Relaxed structures: C2/m Ni3Sn4(100) on R-3m As(0001)

5 cells of Ni3Sn4(100) on 9 of As(0001), with [02-1] along [41-50]; the film is strained by +3.9% and +1.2% in the plane and −2.0% along its normal. The learned potential PET-MAD placed the film on the substrate, for up to three pairs of terminations. DFT then relaxed up to 6 Å on each side of the interface, with the rest of the substrate held and the rest of the film rigid, and the same atoms of each slab alone.

The interface (72 As, 30 Ni and 40 Sn atoms), relaxed in r2SCAN+rVV10:
142
Lattice="-1.8827 9.7827 0 -11.296 0 0 0 0 38.4" pbc="T T F"
As -11.291 0.003 7.146
As -7.526 0.003 7.146
As -3.76 0.003 7.146
As -9.409 3.264 7.146
As -5.643 3.264 7.146
As -1.878 3.264 7.146
As -11.291 6.525 7.146
As -7.526 6.525 7.146
As -3.761 6.525 7.146
As -9.409 1.09 8.44
As -5.644 1.09 8.44
As -1.879 1.09 8.44
As -11.292 4.351 8.44
As -7.527 4.351 8.44
As -3.761 4.351 8.44
As -9.409 7.612 8.44
As -5.644 7.612 8.44
As -1.879 7.612 8.44
As -11.295 2.174 10.738
As -7.53 2.174 10.738
As -3.765 2.174 10.738
As -9.413 5.435 10.738
As -5.647 5.435 10.738
As -1.882 5.435 10.738
As -11.295 8.696 10.738
As -7.53 8.696 10.738
As -3.765 8.696 10.738
As -7.531 0 12.018
As -3.765 0 12.018
As 0 0 12.018
As -9.413 3.261 12.018
As -5.648 3.261 12.018
As -1.883 3.261 12.018
As -11.296 6.522 12.018
As -7.531 6.522 12.018
As -3.765 6.522 12.018
As -9.413 1.087 14.309
As -5.648 1.087 14.309
As -1.883 1.087 14.309
As -11.296 4.348 14.309
As -7.531 4.348 14.309
As -3.765 4.348 14.309
As -9.413 7.609 14.309
As -5.648 7.609 14.309
As -1.883 7.609 14.309
As -11.298 2.18 15.615
As -7.529 2.173 15.593
As -3.751 2.205 15.613
As -5.638 5.433 15.605
As -1.886 5.429 15.605
As -9.407 5.451 15.613
As -11.292 8.699 15.602
As -7.523 8.71 15.598
As -3.763 8.694 15.601
As -7.463 6.455 17.798
As -5.728 9.68 17.801
As -1.951 3.081 17.862
As -7.527 0.181 17.968
As -11.401 6.589 18.016
As -2.204 9.192 18.192
As -3.419 6.886 18.257
As -9.357 3.251 18.401
As -5.779 3.276 18.588
As -9.308 7.679 18.853
As -5.584 7.617 19.124
As -1.994 0.919 19.162
As -11.429 4.354 19.186
As -5.548 0.325 19.539
As -3.627 3.94 19.616
As -9.139 1.127 19.71
As -7.496 4.778 19.688
As -12.469 7.354 20.243
Ni -3.109 6.074 20.489
Ni -12.832 9.653 20.456
Ni -5.082 2.316 20.642
Ni -9.577 4.21 20.685
Ni -8.443 8.371 20.86
Sn -3.848 8.53 21.529
Sn -11.598 2.514 21.593
Sn -10.176 6.592 21.639
Sn -7.188 0.992 21.706
Sn -5.47 4.835 21.655
Sn -3.426 1.64 22.483
Sn -1.892 5.459 22.639
Sn -6.815 7.586 22.625
Sn -8.316 3.647 22.809
Sn -11.743 9.38 22.753
Ni -0.957 0.584 23.211
Ni -5.863 2.673 23.207
Ni -10.721 4.518 23.182
Ni -4.323 6.527 23.199
Ni -9.272 8.537 23.257
Ni -1.628 3.117 23.841
Ni -5.028 9.072 23.88
Ni -6.548 5.193 23.993
Ni -11.412 7.035 23.981
Ni -8.071 1.245 24.063
Sn -5.535 0.292 24.44
Sn -4.039 4.125 24.435
Sn -10.497 2.172 24.5
Sn -8.955 6.172 24.516
Sn -2.565 8.002 24.458
Sn -2.09 1.097 25.568
Sn -11.856 4.979 25.601
Sn -5.454 6.997 25.587
Sn -6.927 3.071 25.655
Sn -10.337 8.919 25.663
Ni -9.001 1.595 26.431
Ni -2.6 3.551 26.431
Ni -7.495 5.508 26.431
Ni -12.39 7.464 26.431
Ni -5.989 9.421 26.431
Sn -11.03 0.141 27.274
Sn -4.629 2.098 27.274
Sn -9.524 4.054 27.274
Sn -3.123 6.011 27.274
Sn -8.018 7.968 27.274
Sn -7.604 1.029 28.462
Sn -1.203 2.985 28.462
Sn -6.098 4.942 28.462
Sn -10.993 6.898 28.462
Sn -4.592 8.855 28.462
Ni -5.133 0.051 28.846
Ni -10.028 2.007 28.846
Ni -3.627 3.964 28.846
Ni -8.522 5.92 28.846
Ni -2.121 7.877 28.846
Ni -0.925 0.62 29.594
Ni -5.82 2.576 29.594
Ni -10.715 4.533 29.594
Ni -4.314 6.489 29.594
Ni -9.209 8.446 29.594
Sn -3.346 1.593 30.322
Sn -8.241 3.55 30.322
Sn -1.84 5.506 30.322
Sn -6.735 7.463 30.322
Sn -11.63 9.419 30.322
Sn -6.143 0.449 31.252
Sn -11.038 2.406 31.252
Sn -4.637 4.362 31.252
Sn -9.532 6.319 31.252
Sn -3.13 8.275 31.252

The strained slab of C2/m Ni3Sn4(100) alone (30 Ni and 40 Sn atoms), relaxed in r2SCAN+rVV10:
70
Lattice="-1.8827 9.7827 0 -11.296 0 0 0 0 24" pbc="T T F"
Ni -0.213 0.367 6.876
Ni -5.108 2.324 6.876
Ni -10.003 4.28 6.876
Ni -3.602 6.237 6.876
Ni -8.497 8.193 6.876
Sn -7.001 0.808 7.425
Sn -0.6 2.764 7.425
Sn -5.495 4.721 7.425
Sn -10.39 6.677 7.425
Sn -3.989 8.634 7.425
Sn -3.364 1.613 8.446
Sn -8.259 3.57 8.446
Sn -1.858 5.526 8.446
Sn -6.753 7.483 8.446
Sn -11.648 9.44 8.446
Ni -0.956 0.654 9.203
Ni -5.851 2.611 9.203
Ni -10.746 4.567 9.203
Ni -4.345 6.524 9.203
Ni -9.24 8.48 9.203
Ni -8.025 1.216 9.8
Ni -1.624 3.173 9.8
Ni -6.519 5.129 9.8
Ni -11.414 7.086 9.8
Ni -5.013 9.042 9.8
Sn -5.539 0.233 10.317
Sn -10.434 2.19 10.317
Sn -4.033 4.146 10.317
Sn -8.928 6.103 10.317
Sn -2.526 8.059 10.317
Sn -2.082 1.109 11.495
Sn -6.977 3.066 11.495
Sn -11.872 5.022 11.495
Sn -5.471 6.979 11.495
Sn -10.366 8.935 11.495
Ni -9.004 1.598 12.293
Ni -2.603 3.555 12.293
Ni -7.498 5.511 12.293
Ni -12.393 7.468 12.293
Ni -5.992 9.424 12.293
Sn -11.033 0.145 13.136
Sn -4.632 2.101 13.136
Sn -9.527 4.058 13.136
Sn -3.126 6.014 13.136
Sn -8.021 7.971 13.136
Sn -7.607 1.032 14.324
Sn -1.206 2.989 14.324
Sn -6.101 4.945 14.324
Sn -10.995 6.902 14.324
Sn -4.594 8.858 14.324
Ni -5.136 0.054 14.708
Ni -10.031 2.011 14.708
Ni -3.63 3.967 14.708
Ni -8.525 5.924 14.708
Ni -2.124 7.88 14.708
Ni -0.928 0.623 15.456
Ni -5.823 2.58 15.456
Ni -10.718 4.536 15.456
Ni -4.316 6.493 15.456
Ni -9.211 8.449 15.456
Sn -3.349 1.596 16.184
Sn -8.244 3.553 16.184
Sn -1.843 5.51 16.184
Sn -6.737 7.466 16.184
Sn -11.633 9.422 16.184
Sn -6.146 0.452 17.114
Sn -11.041 2.409 17.114
Sn -4.639 4.365 17.114
Sn -9.534 6.322 17.114
Sn -3.133 8.278 17.114

The interface (72 As, 30 Ni and 40 Sn atoms), relaxed in r2SCAN+rVV10:
142
Lattice="-1.8827 9.7827 0 -11.296 0 0 0 0 38.4" pbc="T T F"
As -11.291 0.003 6.95
As -7.526 0.003 6.95
As -3.76 0.003 6.95
As -9.409 3.264 6.95
As -5.643 3.264 6.95
As -1.878 3.264 6.95
As -11.291 6.525 6.95
As -7.526 6.525 6.95
As -3.761 6.525 6.95
As -9.409 1.09 8.244
As -5.644 1.09 8.244
As -1.879 1.09 8.244
As -11.292 4.351 8.244
As -7.527 4.351 8.244
As -3.761 4.351 8.244
As -9.409 7.612 8.244
As -5.644 7.612 8.244
As -1.879 7.612 8.244
As -11.295 2.174 10.542
As -7.53 2.174 10.542
As -3.765 2.174 10.542
As -9.413 5.435 10.542
As -5.647 5.435 10.542
As -1.882 5.435 10.542
As -11.295 8.696 10.542
As -7.53 8.696 10.542
As -3.765 8.696 10.542
As -7.531 0 11.822
As -3.765 0 11.822
As 0 0 11.822
As -9.413 3.261 11.822
As -5.648 3.261 11.822
As -1.883 3.261 11.822
As -11.296 6.522 11.822
As -7.531 6.522 11.822
As -3.765 6.522 11.822
As -9.413 1.087 14.113
As -5.648 1.087 14.113
As -1.883 1.087 14.113
As -11.296 4.348 14.113
As -7.531 4.348 14.113
As -3.765 4.348 14.113
As -9.413 7.609 14.113
As -5.648 7.609 14.113
As -1.883 7.609 14.113
As -11.293 2.186 15.42
As -7.511 2.174 15.378
As -3.764 2.173 15.392
As -9.43 5.437 15.415
As -5.633 5.433 15.415
As -1.874 5.448 15.404
As -11.299 8.702 15.422
As -7.555 8.696 15.416
As -3.76 8.699 15.414
As -2.019 3.541 17.939
As -7.674 6.307 17.921
As -5.872 9.724 17.861
As -8.818 2.231 18.009
As -3.481 6.478 18.184
As -11.19 0.338 18.347
As -5.245 2.936 18.318
As -11.1 6.998 18.32
As -7.354 3.978 18.839
As -5.618 7.458 18.843
As -9.544 9.776 18.786
As -2.087 1.205 18.89
As -11.332 4.589 19.018
As -1.76 7.967 19.628
As -3.658 4.372 19.659
As -5.459 0.807 19.756
As -10.391 2.224 19.907
As -8.974 7.076 19.886
Sn -10.796 9.633 21.216
Sn -12.342 5.465 21.368
Sn -2.587 1.671 21.49
Sn -7.604 3.803 21.464
Sn -6.042 7.654 21.473
Ni -4.718 0.331 21.936
Ni -3.151 4.141 21.906
Ni -12.785 7.996 21.884
Ni -9.554 2.204 22.023
Ni -8.134 6.25 21.987
Sn -3.673 6.638 22.739
Sn -0.261 0.68 22.795
Sn -5.257 2.781 22.784
Sn -10.108 4.677 22.874
Sn -8.644 8.676 22.882
Sn -8.136 1.624 24.028
Sn -1.73 3.599 23.988
Sn -6.641 5.595 23.99
Sn -11.5 7.497 23.992
Sn -5.137 9.487 24
Ni -5.674 0.719 24.433
Ni -10.599 2.59 24.427
Ni -4.186 4.609 24.373
Ni -9.087 6.556 24.445
Ni -2.677 8.46 24.362
Ni -1.431 1.208 25.239
Ni -6.337 3.206 25.235
Ni -4.811 7.104 25.225
Ni -11.223 5.132 25.279
Ni -9.723 9.063 25.279
Sn -10.315 0.238 25.73
Sn -3.895 2.238 25.721
Sn -8.797 4.174 25.738
Sn -2.39 6.124 25.707
Sn -7.287 8.11 25.741
Sn -6.778 1.112 26.905
Sn -11.673 3.068 26.905
Sn -5.271 5.025 26.905
Sn -10.166 6.981 26.905
Sn -3.765 8.938 26.905
Ni -2.425 1.619 27.691
Ni -7.319 3.575 27.691
Ni -12.214 5.532 27.691
Ni -5.813 7.488 27.691
Ni -10.708 9.445 27.691
Sn -4.461 0.164 28.466
Sn -9.355 2.121 28.466
Sn -2.954 4.077 28.466
Sn -7.849 6.034 28.466
Sn -12.744 7.99 28.466
Sn -1.086 1.073 29.84
Sn -5.981 3.03 29.84
Sn -10.876 4.986 29.84
Sn -4.475 6.943 29.84
Sn -9.37 8.899 29.84
Ni -9.915 0.094 30.061
Ni -3.514 2.051 30.061
Ni -8.409 4.007 30.061
Ni -2.008 5.964 30.061
Ni -6.903 7.92 30.061
Ni -5.682 0.663 30.679
Ni -10.576 2.62 30.679
Ni -4.175 4.576 30.679
Ni -9.07 6.533 30.679
Ni -2.669 8.489 30.679
Sn -8.243 1.678 31.443
Sn -1.842 3.634 31.443
Sn -6.737 5.591 31.443
Sn -11.632 7.547 31.443
Sn -5.231 9.504 31.443

The strained slab of C2/m Ni3Sn4(100) alone (30 Ni and 40 Sn atoms), relaxed in r2SCAN+rVV10:
70
Lattice="-1.8827 9.7827 0 -11.296 0 0 0 0 24" pbc="T T F"
Sn -2.761 1.823 6.957
Sn -7.656 3.779 6.957
Sn -1.255 5.736 6.957
Sn -6.15 7.693 6.957
Sn -11.045 9.649 6.957
Ni -4.621 0.292 7.777
Ni -9.516 2.249 7.777
Ni -3.115 4.205 7.777
Ni -8.01 6.162 7.777
Ni -1.609 8.118 7.777
Sn -0.39 0.834 8.425
Sn -5.285 2.79 8.425
Sn -10.18 4.747 8.425
Sn -3.779 6.703 8.425
Sn -8.674 8.66 8.425
Sn -8.059 1.635 9.658
Sn -1.658 3.592 9.658
Sn -6.553 5.548 9.658
Sn -11.448 7.505 9.658
Sn -5.047 9.461 9.658
Ni -5.646 0.678 10.077
Ni -10.541 2.635 10.077
Ni -4.14 4.591 10.077
Ni -9.035 6.548 10.077
Ni -2.634 8.504 10.077
Ni -1.369 1.223 10.922
Ni -6.263 3.18 10.922
Ni -11.158 5.136 10.922
Ni -4.757 7.093 10.922
Ni -9.652 9.049 10.922
Sn -10.256 0.262 11.359
Sn -3.855 2.219 11.359
Sn -8.75 4.175 11.359
Sn -2.349 6.132 11.359
Sn -7.244 8.088 11.359
Sn -6.734 1.112 12.553
Sn -11.629 3.069 12.553
Sn -5.228 5.025 12.553
Sn -10.123 6.982 12.553
Sn -3.722 8.938 12.553
Ni -2.381 1.619 13.338
Ni -7.276 3.576 13.338
Ni -12.171 5.532 13.338
Ni -5.77 7.489 13.338
Ni -10.665 9.445 13.338
Sn -4.417 0.165 14.113
Sn -9.312 2.121 14.113
Sn -2.911 4.077 14.113
Sn -7.806 6.034 14.113
Sn -12.701 7.991 14.113
Sn -1.043 1.073 15.487
Sn -5.938 3.03 15.487
Sn -10.832 4.987 15.487
Sn -4.431 6.943 15.487
Sn -9.326 8.9 15.487
Ni -9.871 0.095 15.709
Ni -3.47 2.051 15.709
Ni -8.365 4.008 15.709
Ni -1.964 5.964 15.709
Ni -6.859 7.921 15.709
Ni -5.638 0.664 16.326
Ni -10.533 2.62 16.326
Ni -4.132 4.577 16.326
Ni -9.027 6.533 16.326
Ni -2.626 8.49 16.326
Sn -8.199 1.678 17.09
Sn -1.798 3.634 17.09
Sn -6.693 5.591 17.09
Sn -11.588 7.548 17.09
Sn -5.187 9.504 17.09

The interface (72 As, 30 Ni and 40 Sn atoms), relaxed in r2SCAN+rVV10:
142
Lattice="-1.8827 9.7827 0 -11.296 0 0 0 0 38.4" pbc="T T F"
As -11.291 0.003 7.003
As -7.526 0.003 7.003
As -3.76 0.003 7.003
As -9.409 3.264 7.003
As -5.643 3.264 7.003
As -1.878 3.264 7.003
As -11.291 6.525 7.003
As -7.526 6.525 7.003
As -3.761 6.525 7.003
As -9.409 1.09 8.297
As -5.644 1.09 8.297
As -1.879 1.09 8.297
As -11.292 4.351 8.297
As -7.527 4.351 8.297
As -3.761 4.351 8.297
As -9.409 7.612 8.297
As -5.644 7.612 8.297
As -1.879 7.612 8.297
As -11.295 2.174 10.595
As -7.53 2.174 10.595
As -3.765 2.174 10.595
As -9.413 5.435 10.595
As -5.647 5.435 10.595
As -1.882 5.435 10.595
As -11.295 8.696 10.595
As -7.53 8.696 10.595
As -3.765 8.696 10.595
As -7.531 0 11.875
As -3.765 0 11.875
As 0 0 11.875
As -9.413 3.261 11.875
As -5.648 3.261 11.875
As -1.883 3.261 11.875
As -11.296 6.522 11.875
As -7.531 6.522 11.875
As -3.765 6.522 11.875
As -9.413 1.087 14.166
As -5.648 1.087 14.166
As -1.883 1.087 14.166
As -11.296 4.348 14.166
As -7.531 4.348 14.166
As -3.765 4.348 14.166
As -9.413 7.609 14.166
As -5.648 7.609 14.166
As -1.883 7.609 14.166
As -11.297 2.169 15.446
As -5.646 5.443 15.441
As -7.536 2.191 15.453
As -3.763 2.196 15.463
As -9.412 5.437 15.452
As -1.865 5.463 15.475
As -11.294 8.715 15.46
As -7.54 8.708 15.464
As -3.768 8.681 15.451
As -5.627 3.189 17.604
As -3.825 6.573 17.615
As -9.371 9.648 17.648
As -0.079 0.13 17.747
As -11.334 6.445 17.709
As -1.864 3.265 17.871
As -5.57 9.747 17.951
As -9.401 3.384 18.114
As -7.441 6.438 18.085
As -1.922 7.613 18.82
As -3.813 4.323 18.926
As -9.396 1.031 18.955
As -5.643 1.062 18.998
As -9.416 7.615 19.133
As -1.886 1.187 19.297
As -7.28 4.177 19.325
As -11.456 4.528 19.347
As -5.52 7.59 19.287
Sn -4.384 2.584 21.255
Sn -2.805 6.466 21.286
Sn -7.788 8.589 21.321
Sn -10.618 0.6 21.475
Sn -9.243 4.625 21.493
Ni -1.773 1.512 21.616
Ni -6.758 3.705 21.629
Ni -11.697 5.338 21.614
Ni -5.182 7.503 21.599
Ni -10.108 9.415 22.13
Ni -10.939 2.947 22.637
Ni -4.556 4.937 22.601
Ni -3.022 8.811 22.598
Ni -6.019 1.045 22.684
Ni -9.413 6.894 22.684
Sn -3.551 0.033 22.822
Sn -2.101 3.839 22.827
Sn -6.911 6.012 22.847
Sn -8.406 2.063 22.892
Sn -11.873 7.727 22.857
Sn -0.7 1.102 24.209
Sn -5.557 3.114 24.174
Sn -10.493 5.019 24.24
Sn -4.056 6.997 24.165
Sn -8.892 8.942 24.305
Ni -3.466 4.539 24.929
Ni -1.964 8.428 24.948
Ni -4.945 0.629 24.96
Ni -9.87 2.573 24.966
Ni -8.35 6.474 24.965
Sn -9.365 0.134 25.753
Sn -2.942 2.105 25.755
Sn -7.834 4.044 25.75
Sn -1.455 6.004 25.76
Sn -6.301 7.957 25.753
Sn -6.428 1.23 26.932
Sn -11.322 3.186 26.932
Sn -4.921 5.143 26.932
Sn -9.816 7.099 26.932
Sn -3.415 9.056 26.932
Ni -3.962 0.239 27.421
Ni -8.857 2.195 27.421
Ni -2.455 4.152 27.421
Ni -7.35 6.108 27.421
Ni -12.245 8.065 27.421
Ni -1.833 1.65 28.165
Ni -6.728 3.607 28.165
Ni -11.623 5.563 28.165
Ni -5.222 7.52 28.165
Ni -10.117 9.476 28.165
Sn -10.649 0.655 28.69
Sn -4.248 2.612 28.69
Sn -9.143 4.568 28.69
Sn -2.742 6.525 28.69
Sn -7.637 8.481 28.69
Sn -7.855 1.789 29.897
Sn -1.454 3.745 29.897
Sn -6.349 5.702 29.897
Sn -11.244 7.658 29.897
Sn -4.843 9.615 29.897
Ni -0.839 1.255 30.534
Ni -5.734 3.212 30.534
Ni -10.629 5.168 30.534
Ni -4.228 7.125 30.534
Ni -9.123 9.081 30.534
Sn -5.386 0.833 31.39
Sn -10.281 2.789 31.39
Sn -3.88 4.746 31.39
Sn -8.775 6.702 31.39
Sn -2.374 8.659 31.39

The strained slab of C2/m Ni3Sn4(100) alone (30 Ni and 40 Sn atoms), relaxed in r2SCAN+rVV10:
70
Lattice="-1.8827 9.7827 0 -11.296 0 0 0 0 24" pbc="T T F"
Sn -10.776 0.62 7.001
Sn -4.377 2.577 7
Sn -9.272 4.534 7
Sn -2.87 6.49 7.001
Sn -7.766 8.447 7
Ni -1.82 1.56 7.681
Ni -6.716 3.518 7.681
Ni -11.612 5.473 7.681
Ni -5.21 7.43 7.681
Ni -10.106 9.387 7.681
Ni -6.059 0.992 8.295
Ni -10.953 2.948 8.295
Ni -4.552 4.905 8.295
Ni -9.448 6.862 8.295
Ni -3.046 8.818 8.295
Sn -3.614 0.01 8.538
Sn -8.509 1.967 8.539
Sn -2.108 3.922 8.539
Sn -7.003 5.88 8.539
Sn -11.898 7.835 8.54
Sn -0.648 1.078 9.934
Sn -5.543 3.035 9.933
Sn -10.438 4.992 9.934
Sn -4.037 6.948 9.934
Sn -8.932 8.905 9.933
Ni -4.992 0.581 10.648
Ni -9.887 2.538 10.648
Ni -3.486 4.494 10.648
Ni -8.38 6.451 10.648
Ni -1.979 8.407 10.648
Sn -9.348 0.09 11.45
Sn -2.947 2.047 11.45
Sn -7.842 4.003 11.45
Sn -1.441 5.96 11.45
Sn -6.336 7.916 11.45
Sn -6.447 1.186 12.63
Sn -11.342 3.143 12.63
Sn -4.941 5.099 12.63
Sn -9.835 7.056 12.63
Sn -3.434 9.012 12.63
Ni -3.981 0.195 13.119
Ni -8.876 2.152 13.119
Ni -2.475 4.108 13.119
Ni -7.37 6.065 13.119
Ni -12.265 8.021 13.119
Ni -1.853 1.607 13.862
Ni -6.748 3.563 13.862
Ni -11.643 5.52 13.862
Ni -5.241 7.476 13.862
Ni -10.136 9.433 13.862
Sn -10.668 0.612 14.388
Sn -4.267 2.568 14.388
Sn -9.162 4.525 14.388
Sn -2.761 6.481 14.388
Sn -7.656 8.438 14.388
Sn -7.874 1.745 15.595
Sn -1.473 3.702 15.595
Sn -6.368 5.659 15.595
Sn -11.263 7.615 15.595
Sn -4.862 9.572 15.595
Ni -0.858 1.212 16.232
Ni -5.753 3.168 16.232
Ni -10.648 5.125 16.232
Ni -4.247 7.082 16.232
Ni -9.142 9.038 16.232
Sn -5.406 0.789 17.088
Sn -10.301 2.746 17.088
Sn -3.899 4.702 17.088
Sn -8.794 6.659 17.088
Sn -2.393 8.615 17.088
